Relaxed structures from a DFT study of the gas-phase addition MoO2F2 + HI → MoO(OH)F2I

They can include metastable forms and fragments. Learned potentials proposed many of the starting structures.

A free molecule (2 F, 1 H, 1 I, 1 Mo and 2 O atoms, singlet), relaxed in ωB97X-D3(BJ):
7
pbc="F F F"
Mo -0.001 0.035 -0.439
F -0.982 -1.448 -0.946
F 1.339 -0.692 -1.485
I 2.046 0.64 1.137
O -1.036 0.244 1.071
H -0.959 -0.152 1.948
O -0.406 1.373 -1.287
